Relaxed structures from a DFT study of these cases:
- the reaction Zr(NH2)3* + F* + NH3(g) → Zr(NH2)4* + HF(g) at a top Zr atom (originally bonded to 6 F) on β-ZrF4(100)
- the reaction Zr(NH2)4* → Zr vacancy + Zr(NH2)4(g) at a top Zr atom (originally bonded to 6 F) on β-ZrF4(100)
- the reaction Zr* + 4 F* → Zr vacancy + ZrF4(g) at a top Zr atom (originally bonded to 6 F) on β-ZrF4(100)
- the reaction Zr* + 4 F* + 4 NH3(g) → Zr vacancy + Zr(NH2)4(g) + 4 HF(g) at a top Zr atom (originally bonded to 6 F) on β-ZrF4(100)
- the etch reaction ZrF4(s) + 4 NH3(g) → Zr(NH2)4(g) + 4 HF(g) of bulk ZrF4 (C2/c)
- a top Zr atom (originally bonded to 6 F) carrying 3 NH2 (the surface has 3 F fewer) on β-ZrF4(100)
- a top Zr atom (originally bonded to 6 F) carrying 4 NH2 (the surface has 4 F fewer) on β-ZrF4(100)

They can include metastable forms and reference structures, such as a clean host or a free molecule. Learned potentials proposed many of the starting structures, and made any amorphous part.

A slab (124 F, 8 H, 4 N and 32 Zr atoms), relaxed in r2SCAN+rVV10 with the first 54 atoms held:
168
Lattice="12.5928 0 0 3.1541 12.1914 0 0 0 32.5" pbc="T T F"
F 8.293 0.229 6.013
F 3.203 1.425 6
F 3.574 6.325 6.014
F 11.076 7.521 6
F 10.513 4.226 6.604
F 6.764 6.041 6.618
F 5.794 10.322 6.604
F 14.638 12.137 6.618
F 1.495 4.386 6.896
F 9.369 10.482 6.896
F 5.878 0.895 7.079
F 13.751 6.991 7.079
F 4.005 3.724 7.285
F 11.879 9.819 7.285
Zr 4.113 1.719 7.613
Zr 2.83 5.574 7.57
Zr 11.987 7.815 7.613
Zr 10.704 11.67 7.57
F 10.845 2.102 8.087
F 6.126 8.197 8.088
F 8.74 5.354 8.188
F 4.021 11.45 8.188
F 11.486 5.972 8.32
F 6.767 12.068 8.32
F 4.787 5.819 8.4
F 12.66 11.915 8.4
Zr 11.532 0.152 8.48
Zr 10.416 4.125 8.471
Zr 6.812 6.248 8.48
Zr 5.697 10.221 8.471
F 7.436 0.999 9.049
F 2.662 2.151 9
F 2.717 7.094 9.049
F 10.536 8.247 9.001
F 0.376 1.393 9.327
F 5.309 2.244 9.284
F 8.855 3.015 9.265
F 12.305 3.808 9.312
F 6.688 4.335 9.289
F 8.249 7.488 9.327
F 13.182 8.34 9.285
F 4.135 9.111 9.265
F 7.586 9.904 9.312
F 14.561 10.431 9.289
F 2.225 4.56 9.396
F 10.1 10.656 9.396
F 10.72 0.757 10.428
Zr 7.088 2.545 10.386
Zr 1.327 2.974 10.4
F 10.132 5.055 10.414
F 6.001 6.853 10.428
Zr 2.369 8.641 10.386
Zr 9.201 9.069 10.4
F 5.413 11.15 10.414
F 6.146 0.949 11.397
F 3.127 3.354 11.44
F 14.091 7.041 11.431
F 9.719 7.292 11.442
F 1.839 1.197 11.456
F 8.63 1.626 11.491
F 8.033 4.043 11.47
F 3.921 7.743 11.497
F 10.948 9.47 11.521
F 13.496 9.585 11.547
F 3.314 10.148 11.461
F 8.678 10.747 11.53
F 12.284 2.451 11.571
F 5.629 3.455 11.572
F 13.401 4.619 11.571
F 7.57 8.55 11.564
Zr 9.386 5.396 12.341
Zr 4.665 11.479 12.345
F 12.208 0.087 12.359
Zr 10.606 1.461 12.362
F 10.291 3.479 12.377
F 7.498 6.187 12.353
Zr 5.887 7.56 12.372
F 5.584 9.581 12.371
F 5.084 5.691 12.753
F 11.39 5.68 12.76
F 6.672 11.781 12.803
F 12.961 11.784 12.765
F 2.7 5.22 13.103
F 12.473 7.886 13.084
Zr 8.695 12.09 13.135
Zr 4.276 3.819 13.152
Zr 13.398 6.005 13.161
Zr 12.183 9.911 13.189
F 10.568 11.29 13.209
F 4.558 1.793 13.253
F 6.913 1.403 13.746
F 2.51 2.894 13.858
F 1.479 0.624 13.972
F 9.335 1.786 14.005
F 8.658 4.333 14.033
F 9.391 6.764 13.954
F 2.168 7.364 13.996
F 4.58 7.898 13.999
F 8.367 10.094 13.968
F 3.936 10.402 14.022
F 11.825 1.835 14.091
F 6.203 3.744 14.056
F 13.043 4.136 14.132
F 7.077 7.932 14.075
F 10.582 8.926 14.09
F 14.105 9.73 14.054
F 5.089 0.107 15.121
Zr 0.991 2.311 15.112
Zr 7.771 2.733 15.063
F 4.075 4.506 15.119
F 12.69 6.403 15.081
Zr 8.844 8.418 15.132
F 12.093 10.675 15.144
Zr 3.102 8.826 15.153
F 2.865 1.541 15.912
F 7.948 0.847 15.985
F 5.982 2.251 16.127
H 10.204 0.383 16.214
F 9.469 3.049 16.237
F 8.096 6.754 16.207
F 3.483 6.984 16.186
F 9.72 10.036 16.218
F 10.454 7.595 16.287
F 13.97 8.35 16.296
F 4.805 9.22 16.268
F 0.541 0.771 16.422
F 12.073 3.009 16.403
F 1.858 3.779 16.361
F 7.322 4.245 16.444
F 7.419 9.134 16.427
F 15.271 10.487 16.361
Zr 4.511 1.086 17.007
Zr 12.361 7.232 17.045
F 6.643 11.465 16.978
Zr 3.33 5.096 17.068
F 11.456 5.37 17.1
Zr 11.217 11.234 17.063
N 10.061 0.034 17.163
F 5.36 5.689 17.197
F 4.124 3.186 17.435
F 14.057 6.013 17.368
F 11.954 9.31 17.377
F 6.193 0.009 17.579
H 9.744 0.848 17.703
Zr 7.295 5.712 17.873
Zr 10.769 3.527 17.97
Zr 6.053 9.642 17.999
Zr 15.243 11.822 17.983
F 9.182 5.083 18.205
F 6.999 7.6 18.448
F 9.349 2.451 18.745
F 3.919 1.042 18.821
N 11.972 1.718 18.781
N 4.695 11.283 18.767
H 12.927 2.077 18.857
F 3.401 5.228 18.94
F 12.239 7.22 18.921
F 4.662 8.626 18.865
H 5.317 12.088 18.858
F 11.397 11.328 18.952
F 7.347 10.106 19.308
F 11.496 4.317 19.534
F 6.754 4.839 19.453
N 14.442 10.717 19.458
H 13.436 10.671 19.599
H 11.64 1.688 19.746
H 4.52 10.972 19.723
H 14.879 10.071 20.104

A slab (124 F, 8 H, 4 N and 32 Zr atoms), relaxed in r2SCAN+rVV10 with the first 54 atoms held:
168
Lattice="12.5928 0 0 3.1541 12.1914 0 0 0 32.5" pbc="T T F"
F 8.293 0.229 6.013
F 3.203 1.425 6
F 3.574 6.325 6.014
F 11.076 7.521 6
F 10.513 4.226 6.604
F 6.764 6.041 6.618
F 5.794 10.322 6.604
F 14.638 12.137 6.618
F 1.495 4.386 6.896
F 9.369 10.482 6.896
F 5.878 0.895 7.079
F 13.751 6.991 7.079
F 4.005 3.724 7.285
F 11.879 9.819 7.285
Zr 4.113 1.719 7.613
Zr 2.83 5.574 7.57
Zr 11.987 7.815 7.613
Zr 10.704 11.67 7.57
F 10.845 2.102 8.087
F 6.126 8.197 8.088
F 8.74 5.354 8.188
F 4.021 11.45 8.188
F 11.486 5.972 8.32
F 6.767 12.068 8.32
F 4.787 5.819 8.4
F 12.66 11.915 8.4
Zr 11.532 0.152 8.48
Zr 10.416 4.125 8.471
Zr 6.812 6.248 8.48
Zr 5.697 10.221 8.471
F 7.436 0.999 9.049
F 2.662 2.151 9
F 2.717 7.094 9.049
F 10.536 8.247 9.001
F 0.376 1.393 9.327
F 5.309 2.244 9.284
F 8.855 3.015 9.265
F 12.305 3.808 9.312
F 6.688 4.335 9.289
F 8.249 7.488 9.327
F 13.182 8.34 9.285
F 4.135 9.111 9.265
F 7.586 9.904 9.312
F 14.561 10.431 9.289
F 2.225 4.56 9.396
F 10.1 10.656 9.396
F 10.72 0.757 10.428
Zr 7.088 2.545 10.386
Zr 1.327 2.974 10.4
F 10.132 5.055 10.414
F 6.001 6.853 10.428
Zr 2.369 8.641 10.386
Zr 9.201 9.069 10.4
F 5.413 11.15 10.414
F 6.205 0.945 11.419
F 1.832 1.195 11.441
F 8.633 1.638 11.508
F 12.276 2.463 11.545
F 3.092 3.341 11.503
F 5.624 3.487 11.543
F 8.03 4.045 11.48
F 13.405 4.655 11.539
F 14.078 7.07 11.464
F 9.714 7.287 11.455
F 3.922 7.73 11.481
F 10.976 9.441 11.47
F 3.313 10.138 11.466
F 8.673 10.732 11.539
F 7.568 8.549 11.575
F 13.495 9.574 11.557
F 12.212 0.089 12.343
Zr 4.663 11.483 12.338
Zr 10.607 1.459 12.36
F 10.289 3.48 12.376
Zr 9.389 5.39 12.351
F 7.499 6.188 12.37
Zr 5.877 7.566 12.377
F 5.581 9.589 12.38
F 5.108 5.691 12.765
F 11.398 5.678 12.791
F 6.672 11.787 12.756
F 12.956 11.785 12.778
F 4.613 1.791 13.123
F 2.714 5.2 13.119
F 10.56 11.277 13.127
Zr 8.681 12.083 13.138
Zr 4.315 3.825 13.163
Zr 13.42 6.002 13.179
F 12.465 7.883 13.196
Zr 12.162 9.898 13.161
F 1.531 0.675 13.937
F 6.923 1.283 13.923
F 9.349 1.799 14.036
F 11.834 1.874 14.011
F 13.136 4.051 13.997
F 9.365 6.718 13.982
F 2.165 7.367 14.036
F 4.553 7.925 13.972
F 10.454 8.927 13.966
F 3.921 10.46 14.032
F 2.714 2.853 14.081
F 6.224 3.64 14.066
F 8.68 4.293 14.072
F 7.076 7.934 14.099
F 14.094 9.772 14.071
F 8.325 10.166 14.057
F 4.887 0.235 15.078
Zr 0.984 2.314 15.09
Zr 7.825 2.701 15.123
F 4.168 4.647 15.101
F 12.749 6.25 15.138
Zr 8.829 8.395 15.142
F 11.97 10.576 15.103
Zr 3.089 8.896 15.188
F 8.158 0.838 16.137
F 4.9 9.237 16.147
F 12.756 0.747 16.167
F 2.584 1.462 16.235
F 6.101 2.186 16.246
F 12.052 3.153 16.235
F 3.487 7.078 16.243
F 10.553 7.578 16.178
F 1.857 3.872 16.296
F 8.207 6.74 16.295
F 13.891 8.371 16.253
F 9.716 9.978 16.252
F 9.456 2.985 16.444
F 7.32 4.287 16.382
F 7.435 9.089 16.49
F 2.756 10.397 16.545
Zr 4.487 1.099 17.009
Zr 3.353 5.143 17.027
Zr 11.203 11.173 17.024
F 6.704 11.45 17.01
F 13.229 11.643 16.991
Zr 12.387 7.223 17.073
F 5.385 5.712 17.206
F 4.125 3.185 17.292
F 11.483 5.376 17.3
F 14.103 6.059 17.421
F 11.892 9.28 17.469
F 9.325 12.133 17.478
Zr 7.316 5.673 17.906
Zr 10.935 3.411 17.976
Zr 5.945 9.676 17.967
Zr 15.038 12.116 17.978
H 1.009 2.248 18.218
F 9.131 4.827 18.268
F 6.968 7.533 18.497
H 9.26 1.173 18.567
N 12.672 2.021 18.565
N 4.552 11.366 18.586
N 10.217 1.479 18.697
H 5.162 12.181 18.651
F 4.543 8.637 18.769
F 4.047 1.076 18.853
F 3.431 5.121 18.905
F 11.397 11.484 18.898
F 12.31 7.25 18.956
F 6.698 4.722 19.417
F 7.147 10.086 19.381
H 12.751 2.122 19.576
N 14.526 11.017 19.599
H 4.377 11.131 19.565
H 10.357 1.463 19.708
F 11.216 4.058 19.74
H 13.558 10.979 19.904
H 15.016 10.237 20.021

A slab (124 F, 8 H, 4 N and 32 Zr atoms), relaxed in r2SCAN+rVV10 with the first 54 atoms held:
168
Lattice="12.5928 0 0 3.1541 12.1914 0 0 0 32.5" pbc="T T F"
F 8.293 0.229 6.013
F 3.203 1.425 6
F 3.574 6.325 6.014
F 11.076 7.521 6
F 10.513 4.226 6.604
F 6.764 6.041 6.618
F 5.794 10.322 6.604
F 14.638 12.137 6.618
F 1.495 4.386 6.896
F 9.369 10.482 6.896
F 5.878 0.895 7.079
F 13.751 6.991 7.079
F 4.005 3.724 7.285
F 11.879 9.819 7.285
Zr 4.113 1.719 7.613
Zr 2.83 5.574 7.57
Zr 11.987 7.815 7.613
Zr 10.704 11.67 7.57
F 10.845 2.102 8.087
F 6.126 8.197 8.088
F 8.74 5.354 8.188
F 4.021 11.45 8.188
F 11.486 5.972 8.32
F 6.767 12.068 8.32
F 4.787 5.819 8.4
F 12.66 11.915 8.4
Zr 11.532 0.152 8.48
Zr 10.416 4.125 8.471
Zr 6.812 6.248 8.48
Zr 5.697 10.221 8.471
F 7.436 0.999 9.049
F 2.662 2.151 9
F 2.717 7.094 9.049
F 10.536 8.247 9.001
F 0.376 1.393 9.327
F 5.309 2.244 9.284
F 8.855 3.015 9.265
F 12.305 3.808 9.312
F 6.688 4.335 9.289
F 8.249 7.488 9.327
F 13.182 8.34 9.285
F 4.135 9.111 9.265
F 7.586 9.904 9.312
F 14.561 10.431 9.289
F 2.225 4.56 9.396
F 10.1 10.656 9.396
F 10.72 0.757 10.428
Zr 7.088 2.545 10.386
Zr 1.327 2.974 10.4
F 10.132 5.055 10.414
F 6.001 6.853 10.428
Zr 2.369 8.641 10.386
Zr 9.201 9.069 10.4
F 5.413 11.15 10.414
F 6.177 0.972 11.446
F 1.842 1.196 11.449
F 14.095 7.035 11.421
F 9.712 7.283 11.439
F 8.632 1.628 11.495
F 3.118 3.352 11.46
F 8.03 4.041 11.471
F 3.922 7.742 11.507
F 10.943 9.44 11.518
F 13.489 9.576 11.546
F 3.312 10.15 11.456
F 8.663 10.756 11.519
F 12.287 2.452 11.572
F 5.62 3.477 11.556
F 13.402 4.626 11.56
F 7.569 8.552 11.563
Zr 9.385 5.39 12.344
F 7.499 6.185 12.347
Zr 4.666 11.484 12.338
F 12.209 0.09 12.358
Zr 10.606 1.457 12.365
F 10.288 3.473 12.372
Zr 5.888 7.564 12.371
F 5.587 9.588 12.369
F 5.097 5.699 12.791
F 11.39 5.664 12.771
F 6.671 11.788 12.8
F 12.958 11.78 12.756
F 2.705 5.208 13.126
Zr 13.403 6.004 13.146
F 12.454 7.875 13.073
F 10.558 11.262 13.133
Zr 4.302 3.816 13.16
Zr 12.164 9.912 13.191
Zr 8.691 12.075 13.154
F 4.602 1.791 13.25
F 6.943 1.274 13.923
F 2.56 2.878 13.899
F 9.398 6.776 13.948
F 1.484 0.632 13.965
F 9.335 1.789 14.005
F 6.253 3.671 14.044
F 8.663 4.336 14.044
F 2.181 7.382 13.956
F 4.6 7.943 14.02
F 14.043 9.709 14.048
F 8.382 10.084 13.971
F 3.913 10.411 14
F 11.826 1.85 14.09
F 13.057 4.119 14.105
F 7.081 7.924 14.061
F 10.603 8.935 14.155
F 5.002 0.1 15.122
Zr 0.99 2.315 15.111
Zr 7.828 2.716 15.118
F 4.151 4.514 15.116
F 12.723 6.393 15.076
Zr 8.827 8.393 15.149
Zr 3.078 8.847 15.128
F 12.02 10.794 15.144
F 2.795 1.528 15.98
F 6.033 2.216 16.141
F 3.526 6.983 16.143
F 15.051 10.622 16.146
F 8.205 0.936 16.234
F 9.57 3.153 16.199
F 8.075 6.735 16.195
F 1.9 3.827 16.302
F 10.44 7.553 16.305
F 14.04 8.315 16.303
F 9.626 9.982 16.265
F 0.475 0.74 16.388
F 12.144 3.032 16.442
F 7.296 9.1 16.379
F 4.633 9.338 16.379
F 7.356 4.211 16.512
Zr 4.498 1.12 17.004
Zr 3.359 5.124 17.046
Zr 12.381 7.23 17.028
F 6.671 11.469 17.01
F 11.497 5.371 17.134
Zr 11.137 11.189 17.099
F 5.398 5.714 17.21
F 12.03 9.294 17.188
F 4.151 3.203 17.401
F 14.086 6.024 17.375
F 6.191 0.069 17.525
Zr 7.324 5.725 17.909
Zr 15.185 11.732 17.879
Zr 10.782 3.533 17.971
Zr 6.064 9.671 18.023
N 12.955 11.951 18.105
H 9.588 0.758 18.207
F 9.223 5.133 18.227
F 7.079 7.628 18.459
N 11.884 1.635 18.732
F 9.291 2.531 18.723
N 4.638 11.334 18.717
H 5.244 12.155 18.741
F 3.938 1.075 18.824
H 12.843 1.972 18.847
F 3.434 5.238 18.919
F 12.294 7.307 18.907
F 10.711 10.643 18.871
F 4.746 8.614 18.954
H 12.814 11.583 19.046
N 14.805 10.178 19.142
H 2.912 9.504 19.438
H 13.896 9.79 19.368
F 7.291 10.176 19.367
F 11.541 4.266 19.55
F 6.776 4.872 19.496
H 11.524 1.592 19.687
H 4.486 11.089 19.695

A slab (124 F, 8 H, 4 N and 32 Zr atoms), relaxed in r2SCAN+rVV10 with the first 54 atoms held:
168
Lattice="12.5928 0 0 3.1541 12.1914 0 0 0 32.5" pbc="T T F"
F 8.293 0.229 6.013
F 3.203 1.425 6
F 3.574 6.325 6.014
F 11.076 7.521 6
F 10.513 4.226 6.604
F 6.764 6.041 6.618
F 5.794 10.322 6.604
F 14.638 12.137 6.618
F 1.495 4.386 6.896
F 9.369 10.482 6.896
F 5.878 0.895 7.079
F 13.751 6.991 7.079
F 4.005 3.724 7.285
F 11.879 9.819 7.285
Zr 4.113 1.719 7.613
Zr 2.83 5.574 7.57
Zr 11.987 7.815 7.613
Zr 10.704 11.67 7.57
F 10.845 2.102 8.087
F 6.126 8.197 8.088
F 8.74 5.354 8.188
F 4.021 11.45 8.188
F 11.486 5.972 8.32
F 6.767 12.068 8.32
F 4.787 5.819 8.4
F 12.66 11.915 8.4
Zr 11.532 0.152 8.48
Zr 10.416 4.125 8.471
Zr 6.812 6.248 8.48
Zr 5.697 10.221 8.471
F 7.436 0.999 9.049
F 2.662 2.151 9
F 2.717 7.094 9.049
F 10.536 8.247 9.001
F 0.376 1.393 9.327
F 5.309 2.244 9.284
F 8.855 3.015 9.265
F 12.305 3.808 9.312
F 6.688 4.335 9.289
F 8.249 7.488 9.327
F 13.182 8.34 9.285
F 4.135 9.111 9.265
F 7.586 9.904 9.312
F 14.561 10.431 9.289
F 2.225 4.56 9.396
F 10.1 10.656 9.396
F 10.72 0.757 10.428
Zr 7.088 2.545 10.386
Zr 1.327 2.974 10.4
F 10.132 5.055 10.414
F 6.001 6.853 10.428
Zr 2.369 8.641 10.386
Zr 9.201 9.069 10.4
F 5.413 11.15 10.414
F 6.192 0.946 11.415
F 9.715 7.291 11.445
F 1.828 1.189 11.458
F 8.636 1.641 11.491
F 3.106 3.317 11.464
F 8.029 4.062 11.459
F 13.368 4.635 11.544
F 14.101 7.058 11.469
F 3.927 7.744 11.497
F 10.951 9.452 11.511
F 13.478 9.585 11.524
F 3.307 10.149 11.462
F 8.683 10.742 11.54
F 12.281 2.455 11.565
F 5.63 3.462 11.569
F 7.572 8.552 11.568
Zr 9.381 5.406 12.343
Zr 4.669 11.479 12.347
F 12.217 0.092 12.37
Zr 10.613 1.465 12.366
F 10.29 3.492 12.382
F 7.49 6.199 12.372
Zr 5.89 7.556 12.371
F 5.58 9.574 12.371
F 5.087 5.682 12.745
F 11.375 5.684 12.78
F 6.679 11.775 12.788
F 12.973 11.78 12.758
F 2.684 5.17 13.037
F 12.492 7.875 13.133
Zr 8.702 12.101 13.138
F 4.584 1.786 13.171
Zr 4.273 3.813 13.159
Zr 13.385 5.964 13.174
Zr 12.186 9.904 13.171
F 10.575 11.288 13.185
F 6.922 1.35 13.873
F 1.505 0.614 13.99
F 9.328 1.814 13.976
F 2.614 2.846 14.025
F 8.611 4.357 14.009
F 9.358 6.784 13.978
F 4.57 7.857 13.992
F 14.144 9.661 13.984
F 8.36 10.158 14.017
F 3.941 10.389 14.011
F 11.828 1.85 14.085
F 6.17 3.7 14.104
F 13.096 4.081 14.109
F 2.179 7.238 14.085
F 7.074 7.986 14.094
F 10.559 8.938 14.068
F 4.994 0.203 15.105
Zr 7.832 2.757 15.095
F 4.047 4.641 15.082
F 12.629 6.326 15.092
Zr 3.093 8.798 15.11
F 12.142 10.67 15.104
Zr 0.964 2.246 15.185
Zr 8.84 8.471 15.156
F 8.214 0.939 16.114
F 2.745 1.458 16.146
F 9.566 3.199 16.134
F 6.097 2.262 16.203
F 13.926 8.308 16.242
F 4.873 9.248 16.17
F 9.81 10.098 16.201
F 8.076 6.841 16.269
F 3.522 7.08 16.324
F 10.432 7.613 16.295
F 15.247 10.398 16.318
F 0.353 0.68 16.373
F 1.863 3.778 16.363
F 12.117 3.024 16.468
F 7.378 4.283 16.473
F 7.492 9.21 16.523
Zr 4.586 1.147 17.012
Zr 3.302 5.105 17.03
Zr 12.328 7.206 17.041
Zr 11.324 11.266 17.047
F 6.788 11.479 17.033
F 5.349 5.547 17.108
F 11.419 5.365 17.212
F 13.305 11.85 17.203
F 14.047 6.01 17.339
F 4.129 3.201 17.39
F 11.97 9.305 17.365
F 6.273 0.029 17.475
Zr 7.223 5.796 17.859
Zr 5.908 9.837 17.935
Zr 10.684 3.43 17.98
Zr 15.298 11.554 18.07
F 9.084 5.144 18.244
F 6.423 7.661 18.246
H 3.408 8.581 18.319
H 2.21 0.391 18.619
F 9.153 2.452 18.603
N 3.83 9.455 18.625
N 11.787 1.549 18.73
N 4.827 11.729 18.722
F 4.209 1.085 18.874
H 12.73 1.906 18.894
F 3.436 5.313 18.901
F 12.344 7.258 18.925
F 11.341 11.33 18.938
F 6.927 9.882 19.532
F 11.358 4.168 19.597
F 6.696 5.163 19.555
H 3.805 9.411 19.642
H 11.403 1.475 19.674
N 14.249 10.982 19.698
H 4.83 11.558 19.729
H 13.375 11.429 19.96
H 14.296 10.097 20.184

A molecule (8 H, 4 N and 1 Zr atoms), relaxed in r2SCAN+rVV10:
13
pbc="F F F"
Zr 0.005 0.002 -0.004
N 0.811 0.211 1.871
H 1.8 0.127 2.069
H 0.324 0.32 2.75
N 0.908 -1.593 -0.93
H 1.181 -2.441 -0.448
H 1.241 -1.656 -1.883
N 0.288 1.724 -1.086
H -0.216 1.944 -1.936
H 0.876 2.514 -0.858
N -2.013 -0.338 0.156
H -2.506 -1.213 0.042
H -2.7 0.398 0.256
